Relaxed structures from a DFT study of these cases:
- an O vacancy with added NH near the interface of amorphous Al2O3 on amorphous In3GaZn2O8
- an O vacancy near the interface of amorphous Al2O3 on amorphous In3GaZn2O8

They can include metastable forms and reference structures, such as a clean host or a free molecule. Learned potentials proposed many of the starting structures, and made any amorphous part.

A periodic cell (Al52Ga10HIn30NO157Zn20, charge +4), relaxed in r2SCAN:
271
Lattice="11 0 0 0 11 0 0 0 26.1985" pbc="T T T"
O 0.345 10.084 0.206
In 8.28 3.501 0.305
O 7.52 9.447 0.269
In 2.555 3.742 0.642
O 5.558 7.11 0.633
Zn 6.853 0.182 0.82
Zn 3.559 0.341 0.761
O 9.232 5.144 1.065
Ga 5.733 5.222 1.052
In 3.478 7.438 1.102
In 9.392 9.137 1.09
O 5.962 3.172 1.158
O 1.331 7.74 1.18
O 3.855 5.201 1.439
In 0.089 6.05 1.406
Zn 0.069 2.424 1.597
O 9.193 2.296 1.732
O 3.276 9.672 1.728
O 3.301 2.027 1.937
Zn 1.339 9.712 1.946
O 1.039 3.965 2.287
O 9.405 7.506 2.425
O 5.825 0.083 2.484
O 0.861 0.801 2.558
O 8.851 10.569 2.568
Zn 8.446 5.728 2.733
In 5.327 2.119 2.801
O 6.509 5.605 2.791
O 3.95 7.272 3.181
Zn 4.123 5.187 3.414
Ga 10.339 0.106 3.503
Ga 2.336 1.52 3.474
In 4.291 9.464 3.549
Zn 8.871 2.734 3.553
O 0.549 6.514 3.617
O 0.241 9.447 3.628
O 7.163 1.962 3.937
O 9.423 4.501 4.052
Ga 10.186 7.745 4.113
In 7.265 10.689 4.148
O 3.511 0.337 4.314
O 4.71 3.522 4.255
In 0.636 4.447 4.316
Zn 2.299 7.124 4.257
O 6.123 8.927 4.309
O 10.066 1.511 4.618
In 6.399 6.878 4.569
O 2.643 5.287 4.803
O 1.78 2.571 4.9
O 8.527 7.108 5.029
O 2.922 8.698 5.249
Zn 1.178 9.511 5.368
In 6.345 2.841 5.645
O 8.849 10.16 5.558
O 6.84 4.979 5.729
O 10.838 8.123 5.894
Zn 4.353 0.421 6.045
O 6.383 0.492 6.018
In 3.208 3.824 6.077
In 8.959 5.01 6.09
O 0.115 4.86 6.333
O 5.147 6.863 6.299
In 9.197 1.012 6.47
Zn 1.161 1.648 6.519
O 4.529 2.306 6.619
O 8.193 2.924 6.711
In 8.858 8.41 6.809
O 1.051 10.722 6.84
Zn 0.388 6.603 7.054
In 3.839 8.209 7.117
Zn 5.885 5.475 7.369
O 10.612 2.119 7.489
O 4.339 10.227 7.63
O 9.405 6.479 7.674
O 2.135 2.864 7.763
O 4.154 4.697 7.943
O 1.717 7.824 7.922
O 7.143 8.717 7.942
In 6.47 10.731 8.03
Ga 0.846 9.544 8.207
O 8.396 0.576 8.389
In 4.045 2.447 8.665
O 7.007 4.778 8.732
In 7.833 2.776 8.817
O 10.099 9.237 8.815
O 5.991 1.679 8.944
In 0.416 3.172 9.088
Zn 8.72 5.605 9.242
O 4.361 7.877 9.201
O 9.499 3.888 9.738
In 6.448 7.995 9.778
O 1.757 9.725 9.844
O 3.346 0.97 9.925
In 3.854 5.294 9.883
Zn 1.88 7.73 9.929
In 3.961 9.996 9.864
In 9.318 0.17 10.199
O 10.934 1.44 10.302
Ga 9.917 8.148 10.342
O 6.078 10.033 10.293
O 1.881 4.101 10.351
O 8.314 7.176 10.418
Zn 1.587 0.576 10.602
O 4.5 3.357 10.626
O 0.22 6.938 10.649
Zn 5.919 1.72 10.892
O 7.967 1.75 10.854
O 5.595 6.115 10.874
H 6.164 5.368 11.137
O 2.869 6.64 11.146
Ga 2.957 3.012 11.62
O 9.745 9.587 11.55
In 9.21 3.022 11.859
In 1.221 5.546 11.97
O 3.864 9.449 12.017
O 2.104 1.531 12.248
Zn 7.946 6.61 12.292
In 4.447 7.33 12.368
O 10.818 4.059 12.457
O 7.817 4.687 12.521
O 5.429 1.134 12.601
O 6.367 8.086 12.601
Zn 5.709 10.187 12.551
O 2.94 4.408 12.812
O 10.03 1.429 13.243
Ga 10.004 9.103 13.345
Ga 0.85 1.482 13.571
O 8.855 7.66 13.593
In 2.559 9.473 13.649
O 0.685 8.428 13.723
Ga 5.919 2.033 14.088
O 0.84 5.729 14.085
O 3.388 7.509 14.057
N 5.634 3.935 14.224
Al 10.944 4.253 14.202
Al 7.597 4.315 14.257
O 7.73 2.487 14.371
O 1.406 0 14.494
Zn 3.804 4.473 14.454
O 6.337 10.322 14.516
In 7.137 8.395 14.6
O 0.947 2.917 14.715
O 9.383 4.577 14.938
O 9.475 10.013 14.868
Al 0.749 7.179 15.003
In 9.149 1.122 15.188
O 7.287 5.823 15.303
O 3.083 9.415 15.716
O 5.242 1.532 15.794
O 10.22 7.314 15.923
Al 3.63 7.661 15.908
O 5.602 7.7 15.948
O 4.023 5.806 15.97
Al 8.982 6.034 15.959
Al 6.125 0.001 16.143
O 3.014 3.556 16.227
Al 1.837 10.562 16.237
O 1.91 6.932 16.269
Al 5.76 5.886 16.367
Al 9.758 9.019 16.358
Al 1.212 2.667 16.492
O 10.377 2.105 16.648
O 8.064 8.49 16.623
O 7.773 0.427 16.699
Al 2.355 5.227 16.712
O 2.076 1.181 16.836
Al 4.548 2.83 16.861
O 0.311 9.772 16.917
O 5.791 4.145 17.041
O 0.636 4.345 17.012
O 5.496 9.873 17.349
Al 9.758 3.576 17.439
O 8.879 5.155 17.485
Al 6.516 8.299 17.49
O 8.031 2.88 17.831
O 3.858 7.799 17.871
O 6.594 6.383 17.952
Al 7.258 4.464 18.08
O 2.593 10.3 18.199
Al 7.882 1.206 18.297
Al 4.096 9.457 18.342
O 4.228 2.054 18.386
O 2.53 5.321 18.46
Al 2.552 1.163 18.678
Al 0.84 9.649 18.654
O 1.405 2.583 18.767
Al 2.702 6.995 18.933
Al 1.109 4.375 19.103
O 6.46 0.603 19.165
O 10.184 3.507 19.211
O 1.308 8.021 19.151
O 6.794 8.553 19.239
O 10.125 9.107 19.215
O 9.31 0.876 19.314
Al 10.869 1.848 19.537
O 0.026 5.754 19.502
O 0.773 0.216 19.563
Al 7.187 6.821 19.683
O 7.484 4.768 19.846
Al 5.075 1.581 19.918
Al 10.643 7.466 19.87
Al 9.401 5.043 20.012
O 8.91 6.827 20.032
O 4.517 9.412 20.137
Al 9.457 10.357 20.241
Al 6.364 10.019 20.295
O 3.362 0.939 20.354
O 3.423 6.808 20.525
O 5.883 2.886 20.926
O 1.834 4.298 20.876
O 5.912 6.423 20.874
O 7.958 10.212 21.074
O 0.411 1.913 21.274
Al 6.096 4.677 21.313
Al 4.796 7.801 21.286
O 5.553 0.413 21.393
Al 0.924 0.197 21.461
Al 3.79 10.56 21.461
Al 2.933 5.503 21.59
O 0.142 7.449 21.6
O 2.09 9.862 21.552
O 9.767 4.643 21.7
O 10.402 10.371 21.717
O 6.128 8.813 21.965
Al 1.369 3.091 22.085
O 4.331 4.594 22.206
Al 6.423 1.75 22.259
Al 1.708 8.2 22.397
Al 0.084 5.744 22.556
O 3.6 8.232 22.603
Al 7.545 9.529 22.648
O 8.113 2.185 22.714
O 1.848 6.327 22.721
O 7.15 4.807 22.818
Al 8.724 3.924 22.945
O 2.756 2.394 22.984
O 0.673 4.069 23.323
O 3.954 10.902 23.297
O 0.972 0.415 23.435
Al 10.437 9.985 23.424
Al 4.105 3.412 23.523
O 8.969 8.878 23.466
O 7.015 10.989 23.638
O 5.555 2.391 23.685
Al 2.616 0.852 23.876
O 9.975 5.982 23.876
O 0.729 8.798 23.862
O 4.98 6.378 24.117
Al 8.337 1.218 24.236
Al 6.547 5.722 24.239
Al 4.108 7.849 24.227
Al 5.36 10.736 24.366
Al 9.241 7.399 24.462
O 9.782 0.268 24.57
O 9.305 3.486 24.588
O 7.538 7.083 24.846
O 5.333 9.04 24.843
Al 0.025 3.926 24.938
Al 0.476 0.632 25.349
O 3.978 3.379 25.305
O 2.773 7.994 25.351
O 2.301 0.671 25.559
Al 5.651 2.566 25.599
O 6.573 4.564 25.58
Al 0.991 8.41 25.636
O 7.426 1.742 25.668
O 5.152 0.731 25.835
O 0.372 2.362 25.839
Al 6.521 8.167 25.838
O 10.229 7.795 25.864
O 1.01 4.966 25.988

A periodic cell (Al52Ga10HIn30NO157Zn20, charge +3, net moment 1 μB), relaxed in r2SCAN:
271
Lattice="11 0 0 0 11 0 0 0 26.1985" pbc="T T T"
O 0.334 10.051 0.234
O 7.54 9.457 0.287
In 8.231 3.513 0.393
O 5.442 7.104 0.403
In 2.542 3.708 0.617
Zn 6.93 0.234 0.79
Zn 3.627 0.305 0.754
O 9.18 5.194 0.987
Ga 5.701 5.258 0.988
O 6.021 3.226 1.127
In 3.44 7.419 1.126
In 9.408 9.112 1.094
O 1.312 7.721 1.193
O 3.836 5.185 1.404
In 0.059 6.027 1.418
Zn 0.049 2.412 1.626
O 9.187 2.227 1.694
O 3.279 9.648 1.732
O 3.308 2.016 1.892
Zn 1.346 9.714 1.964
O 1.035 3.959 2.285
O 5.841 0.111 2.419
O 9.43 7.485 2.416
O 0.866 0.78 2.559
O 8.851 10.524 2.581
In 5.347 2.129 2.749
O 6.487 5.684 2.696
Zn 8.421 5.736 2.693
O 3.976 7.231 3.17
Ga 2.346 1.535 3.445
Zn 4.111 5.152 3.39
Ga 10.328 0.105 3.497
Zn 8.875 2.727 3.51
O 0.55 6.502 3.637
O 0.223 9.434 3.625
In 4.287 9.457 3.551
O 7.166 1.963 3.92
O 9.41 4.513 3.996
Ga 10.179 7.734 4.117
In 7.259 10.696 4.116
O 4.691 3.493 4.194
Zn 2.309 7.1 4.247
O 6.141 8.93 4.226
O 3.513 0.342 4.274
In 0.618 4.423 4.312
In 6.367 6.884 4.54
O 10.046 1.508 4.613
O 2.64 5.276 4.813
O 1.762 2.553 4.876
O 8.508 7.12 5.009
O 2.95 8.682 5.191
Zn 1.191 9.476 5.32
In 6.317 2.86 5.599
O 8.806 10.161 5.576
O 6.81 4.972 5.664
O 10.825 8.11 5.914
Zn 4.293 0.48 6.016
O 6.326 0.504 5.974
In 8.92 5.021 6.024
In 3.138 3.831 6.111
O 0.06 4.791 6.327
O 5.198 6.949 6.309
In 9.118 1.042 6.448
Zn 1.18 1.524 6.47
O 4.517 2.354 6.604
O 8.141 2.959 6.758
In 8.829 8.404 6.804
O 1.326 10.603 6.828
Zn 0.358 6.54 7.028
In 3.838 8.223 7.081
Zn 5.845 5.446 7.304
O 10.654 1.708 7.589
O 9.32 6.443 7.648
O 4.289 10.277 7.615
O 2.101 2.835 7.701
O 1.761 7.724 7.846
O 7.147 8.783 7.998
In 6.393 10.78 7.978
O 4.157 4.703 8.093
Ga 0.881 9.428 8.131
O 8.292 0.582 8.38
In 3.996 2.554 8.646
In 7.757 2.773 8.838
O 10.13 9.205 8.777
O 5.904 1.696 8.972
In 0.356 2.985 8.995
O 6.806 4.821 8.952
Zn 8.636 5.596 9.237
O 4.291 7.965 9.247
O 9.472 3.854 9.675
Zn 2.292 7.483 9.78
In 6.528 8.108 9.836
O 1.744 9.634 9.782
In 3.844 10.104 9.761
O 3.125 1.097 9.964
In 4.807 5.223 10.03
In 9.248 0.067 10.115
Ga 10.102 8.079 10.301
O 5.948 10.127 10.251
O 1.763 3.66 10.416
O 8.471 7.187 10.427
O 10.766 1.414 10.469
O 0.487 6.914 10.487
Zn 1.292 0.282 10.688
O 4.575 3.256 10.737
O 7.953 1.696 10.879
Zn 6.007 1.851 10.985
O 3.147 6.238 11.148
O 5.975 6.53 11.191
Ga 2.904 2.445 11.335
O 9.854 9.523 11.517
In 1.276 5.323 11.618
In 9.345 2.93 11.781
O 3.623 9.526 11.938
Zn 7.851 6.381 12.186
O 1.976 1.121 12.311
In 4.477 7.572 12.257
Zn 5.517 10.392 12.269
O 10.812 4.167 12.478
O 7.912 4.478 12.595
O 5.383 1.23 12.723
H 4.894 3.829 12.773
O 6.165 8.713 12.798
O 2.975 3.595 12.874
N 4.076 4.186 13.28
Ga 9.912 8.927 13.307
O 9.981 1.537 13.403
O 8.611 7.598 13.53
O 0.659 8.339 13.629
Ga 0.813 1.414 13.687
In 2.449 9.546 13.657
O 1.252 5.643 14.005
O 3.467 7.517 14.043
Al 0.113 4.278 14.201
Al 7.942 4.232 14.328
Zn 3.286 5.591 14.295
Ga 6.079 1.428 14.401
O 7.574 2.524 14.585
In 7.109 8.753 14.632
O 1.043 2.906 14.724
O 1.258 10.931 14.652
O 9.396 9.916 14.819
Al 0.822 7.122 14.921
O 9.571 4.693 14.976
O 6.523 10.73 15.017
In 9.169 1.12 15.317
O 7.234 5.584 15.299
O 3.088 9.426 15.692
O 10.291 7.313 15.767
O 5.663 7.717 15.948
Al 8.89 6.221 15.973
Al 3.687 7.733 16.022
O 5.268 1.634 16.072
O 4.053 5.857 16.06
O 1.953 6.932 16.22
Al 9.816 8.984 16.322
O 2.968 3.607 16.426
Al 5.784 5.859 16.407
Al 1.853 10.547 16.351
Al 1.304 2.713 16.539
O 8.159 8.236 16.593
O 10.457 2.18 16.664
Al 6.255 0.278 16.844
O 8.099 0.337 16.947
O 2.066 1.178 16.918
Al 2.373 5.252 16.852
Al 4.495 2.938 17.027
O 0.654 4.416 17.012
O 0.315 9.721 16.983
O 5.768 4.189 17.187
Al 9.89 3.737 17.385
O 8.922 5.285 17.472
Al 6.566 8.241 17.522
O 5.543 9.799 17.474
O 8.175 2.988 17.682
O 3.855 7.79 17.939
O 6.626 6.394 17.961
Al 7.322 4.494 18.052
O 2.604 10.267 18.21
Al 8.064 1.405 18.363
Al 4.114 9.44 18.438
O 4.093 2.154 18.533
O 2.549 5.383 18.587
O 6.384 0.988 18.669
Al 0.867 9.633 18.736
Al 2.522 1.179 18.773
O 1.413 2.642 18.844
O 10.198 3.557 19.196
Al 1.136 4.42 19.219
Al 2.801 7.017 19.151
O 1.382 8.031 19.286
O 6.832 8.491 19.271
O 10.178 9.118 19.307
O 9.31 0.971 19.506
O 0.046 5.793 19.504
O 0.791 0.267 19.561
Al 10.882 1.918 19.578
Al 7.221 6.775 19.715
O 7.541 4.733 19.826
Al 5.096 1.561 19.906
Al 9.445 5.067 20.01
Al 10.665 7.468 19.975
O 8.923 6.828 20.088
O 4.519 9.401 20.165
Al 9.446 10.365 20.282
O 3.384 0.836 20.43
Al 6.303 9.718 20.488
O 3.508 6.762 20.75
O 5.929 2.845 20.946
O 5.993 6.334 20.921
O 1.816 4.32 20.982
O 7.958 10.064 21.054
O 5.796 0.385 21.173
O 0.396 1.935 21.312
Al 6.187 4.591 21.3
Al 0.885 0.222 21.482
O 1.945 9.812 21.517
Al 3.669 10.348 21.469
O 9.854 4.639 21.675
O 0.114 7.433 21.698
Al 2.923 5.458 21.759
Al 4.914 7.462 21.816
O 10.339 10.452 21.778
O 6.17 8.748 22.073
Al 6.563 1.667 22.233
Al 1.333 3.092 22.151
O 4.36 4.539 22.281
Al 1.654 8.169 22.432
Al 0.097 5.767 22.587
O 3.55 8.455 22.639
O 8.193 2.299 22.692
Al 7.603 9.56 22.705
O 7.189 4.833 22.823
O 1.877 6.33 22.881
O 2.72 2.37 23.01
Al 8.828 4.095 23.013
O 4.025 10.961 23.2
O 0.989 0.403 23.433
O 0.641 4.067 23.39
O 7.066 0.08 23.549
Al 4.135 3.29 23.491
O 8.993 8.891 23.541
Al 10.446 10.013 23.468
O 5.079 6.716 23.593
O 5.578 2.275 23.653
Al 2.641 0.802 23.847
O 9.778 5.857 23.82
O 0.728 8.819 23.909
Al 6.491 5.804 24.142
Al 8.543 1.497 24.262
Al 4.091 8.05 24.258
Al 5.425 10.892 24.31
Al 9.212 7.355 24.465
O 9.832 0.329 24.615
O 9.343 3.332 24.637
O 7.488 7.125 24.827
O 5.349 9.187 24.851
Al 0.057 3.843 25.006
O 3.989 3.352 25.271
Al 0.539 0.59 25.384
O 2.777 7.998 25.379
O 2.361 0.521 25.526
O 6.438 4.625 25.468
O 7.439 1.792 25.641
Al 5.677 2.597 25.564
Al 0.981 8.39 25.656
O 5.183 0.782 25.837
O 10.235 7.732 25.846
Al 6.51 8.242 25.817
O 0.531 2.326 25.881
O 0.989 4.962 26.001

A periodic cell (Al52Ga10HIn30NO157Zn20, charge +4), relaxed in r2SCAN:
271
Lattice="11 0 0 0 11 0 0 0 26.1985" pbc="T T T"
O 0.331 10.053 0.232
O 7.547 9.464 0.274
In 8.239 3.521 0.386
O 5.456 7.111 0.4
In 2.551 3.721 0.61
Zn 3.622 0.311 0.742
Zn 6.931 0.232 0.793
O 9.177 5.204 0.99
Ga 5.709 5.267 0.982
O 6.03 3.233 1.126
In 3.452 7.43 1.112
In 9.413 9.119 1.077
O 1.322 7.726 1.182
O 3.842 5.197 1.397
In 0.057 6.041 1.4
Zn 0.053 2.435 1.617
O 9.193 2.237 1.695
O 3.277 9.656 1.725
O 3.307 2.023 1.886
Zn 1.344 9.712 1.96
O 1.037 3.978 2.283
O 5.838 0.112 2.427
O 9.426 7.501 2.409
O 0.862 0.794 2.547
O 8.842 10.527 2.578
In 5.343 2.135 2.742
O 6.476 5.692 2.708
Zn 8.411 5.757 2.687
O 3.978 7.245 3.167
Ga 2.337 1.545 3.435
Zn 4.113 5.166 3.379
Ga 10.323 0.128 3.474
Zn 8.87 2.738 3.506
In 4.287 9.471 3.539
O 0.54 6.522 3.638
O 0.215 9.452 3.624
O 7.16 1.974 3.919
O 9.396 4.526 3.996
Ga 10.171 7.755 4.11
In 7.255 10.707 4.115
O 4.675 3.499 4.192
Zn 2.303 7.117 4.228
O 3.498 0.35 4.27
In 0.599 4.445 4.303
O 6.123 8.949 4.267
O 10.037 1.511 4.617
In 6.344 6.897 4.551
O 2.631 5.294 4.804
O 1.743 2.557 4.873
O 8.495 7.132 5.006
O 2.941 8.693 5.189
Zn 1.185 9.498 5.314
In 6.307 2.873 5.593
O 8.773 10.179 5.602
O 6.785 4.984 5.685
O 10.811 8.133 5.917
Zn 4.284 0.483 6.003
O 6.315 0.54 5.984
In 8.901 5.044 6.015
In 3.12 3.824 6.067
O 0.041 4.801 6.331
O 5.197 6.963 6.348
In 9.104 1.058 6.452
Zn 1.157 1.537 6.472
O 4.493 2.364 6.596
O 8.136 2.978 6.76
In 8.809 8.416 6.798
O 1.337 10.616 6.833
Zn 0.343 6.555 7.012
In 3.815 8.238 7.077
Zn 5.822 5.444 7.33
O 10.643 1.697 7.611
O 4.285 10.294 7.62
O 2.065 2.891 7.706
O 9.296 6.46 7.65
O 1.744 7.733 7.854
O 7.135 8.824 8.005
In 6.382 10.815 7.978
O 4.145 4.703 8.146
Ga 0.86 9.438 8.123
O 8.266 0.635 8.414
In 3.97 2.567 8.617
In 7.759 2.805 8.837
O 10.107 9.241 8.771
O 5.878 1.751 8.992
In 0.317 3.044 8.968
O 6.788 4.814 8.985
Zn 8.609 5.622 9.239
O 4.253 7.988 9.274
O 9.463 3.886 9.702
In 3.804 10.132 9.743
Zn 2.274 7.463 9.778
In 6.493 8.114 9.809
O 1.719 9.646 9.786
O 3.057 1.138 9.914
In 9.22 0.108 10.145
In 4.769 5.205 10.076
Ga 10.063 8.121 10.286
O 5.918 10.155 10.255
O 8.441 7.219 10.422
O 10.742 1.466 10.479
O 1.666 3.769 10.478
O 0.45 6.957 10.492
Zn 1.241 0.29 10.655
O 4.472 3.25 10.845
O 7.917 1.731 10.947
Zn 6.004 1.98 10.965
O 3.101 6.213 11.196
O 5.959 6.533 11.171
Ga 2.755 2.509 11.254
O 9.842 9.552 11.521
In 1.137 5.422 11.708
In 9.367 2.949 11.823
O 3.635 9.55 11.941
Zn 7.836 6.395 12.178
In 4.47 7.566 12.23
Zn 5.53 10.33 12.219
O 1.985 1.155 12.262
O 10.816 4.142 12.629
O 7.918 4.499 12.591
O 5.412 1.204 12.804
O 6.169 8.683 12.809
H 4.509 1.608 12.947
O 3.608 2.936 13.249
Ga 9.917 8.918 13.302
O 9.991 1.46 13.384
O 8.614 7.599 13.52
O 0.658 8.28 13.592
In 2.448 9.466 13.646
Ga 0.814 1.365 13.653
N 4.213 3.747 13.941
O 1.297 5.613 14.006
O 3.473 7.436 14.012
Zn 3.354 5.492 14.176
Al 7.948 4.253 14.321
Al 0.173 4.249 14.398
Ga 6.183 1.471 14.534
O 7.656 2.524 14.567
In 7.118 8.733 14.64
O 1.292 10.885 14.612
O 1.169 2.831 14.661
O 9.424 9.89 14.828
Al 0.843 7.095 14.919
O 9.551 4.658 15.027
O 6.556 10.727 15.012
In 9.225 1.069 15.318
O 7.242 5.588 15.304
O 3.131 9.388 15.653
O 10.309 7.29 15.755
O 5.676 7.7 15.942
O 4.063 5.83 16.014
Al 8.886 6.23 15.994
Al 3.706 7.691 16.003
O 5.301 1.597 16.134
O 1.974 6.947 16.213
Al 9.847 8.954 16.325
Al 1.899 10.508 16.326
O 3.014 3.578 16.407
Al 5.786 5.838 16.402
Al 1.36 2.672 16.502
O 10.506 2.165 16.622
O 0.65 4.431 16.642
O 8.182 8.2 16.588
Al 2.382 5.239 16.775
Al 6.286 0.24 16.892
O 8.125 0.327 16.948
O 2.12 1.139 16.883
Al 4.532 2.932 17.045
O 0.35 9.7 16.957
O 5.793 4.177 17.192
Al 9.912 3.75 17.29
O 8.954 5.298 17.494
Al 6.584 8.208 17.524
O 5.564 9.764 17.479
O 8.208 2.988 17.636
O 3.88 7.746 17.927
Al 7.352 4.491 18.047
O 6.642 6.376 17.955
O 2.638 10.231 18.18
Al 8.089 1.417 18.351
Al 4.134 9.392 18.439
O 4.114 2.147 18.541
O 2.511 5.348 18.521
O 6.417 0.974 18.678
Al 2.547 1.157 18.746
O 1.441 2.67 18.728
Al 0.899 9.623 18.713
O 10.259 3.571 19.113
Al 2.801 6.976 19.12
Al 1.189 4.4 19.306
O 1.4 8.015 19.262
O 6.86 8.475 19.268
O 10.206 9.125 19.287
O 0.841 0.284 19.497
O 9.346 0.977 19.477
Al 10.916 1.918 19.505
O 0.098 5.779 19.516
Al 7.247 6.759 19.713
O 7.571 4.714 19.818
Al 5.109 1.548 19.915
Al 9.475 5.058 19.971
O 8.957 6.817 20.049
Al 10.691 7.466 19.959
O 4.539 9.373 20.162
Al 9.458 10.367 20.26
O 3.393 0.816 20.416
Al 6.322 9.707 20.481
O 3.523 6.725 20.717
O 5.946 2.831 20.947
O 6.014 6.319 20.909
O 1.881 4.285 20.993
O 7.974 10.073 21.041
O 5.8 0.369 21.172
O 0.446 1.951 21.237
Al 6.204 4.577 21.302
Al 0.917 0.232 21.44
O 1.953 9.804 21.482
Al 3.684 10.327 21.463
O 9.875 4.627 21.643
O 0.12 7.44 21.685
O 10.366 10.471 21.74
Al 2.957 5.453 21.775
Al 4.933 7.457 21.789
O 6.197 8.736 22.059
Al 6.581 1.652 22.234
Al 1.35 3.071 22.161
O 4.39 4.531 22.29
Al 1.66 8.172 22.414
Al 0.101 5.77 22.569
O 3.562 8.449 22.607
O 8.209 2.298 22.685
Al 7.619 9.563 22.695
O 7.206 4.831 22.818
O 1.882 6.328 22.861
O 2.741 2.367 23.014
Al 8.847 4.099 22.997
O 4.032 10.949 23.193
O 1 0.423 23.389
O 0.643 4.061 23.376
Al 10.47 10.033 23.434
O 7.077 0.08 23.537
Al 4.156 3.281 23.496
O 9.02 8.903 23.519
O 5.088 6.718 23.575
O 5.59 2.255 23.656
Al 2.648 0.791 23.834
O 9.778 5.86 23.79
O 0.748 8.837 23.892
Al 6.502 5.808 24.131
Al 4.101 8.057 24.236
Al 8.559 1.508 24.26
Al 5.435 10.9 24.303
Al 9.224 7.363 24.443
O 9.852 0.337 24.596
O 9.354 3.338 24.631
O 7.499 7.136 24.806
O 5.358 9.19 24.836
Al 0.069 3.84 24.997
O 4.004 3.35 25.274
Al 0.542 0.592 25.384
O 2.788 8.001 25.361
O 2.358 0.502 25.508
O 6.45 4.634 25.465
O 7.451 1.793 25.64
Al 5.69 2.592 25.568
Al 0.992 8.396 25.64
O 5.191 0.78 25.84
O 10.249 7.729 25.828
Al 6.519 8.248 25.802
O 0.543 2.327 25.877
O 0.992 4.964 25.99
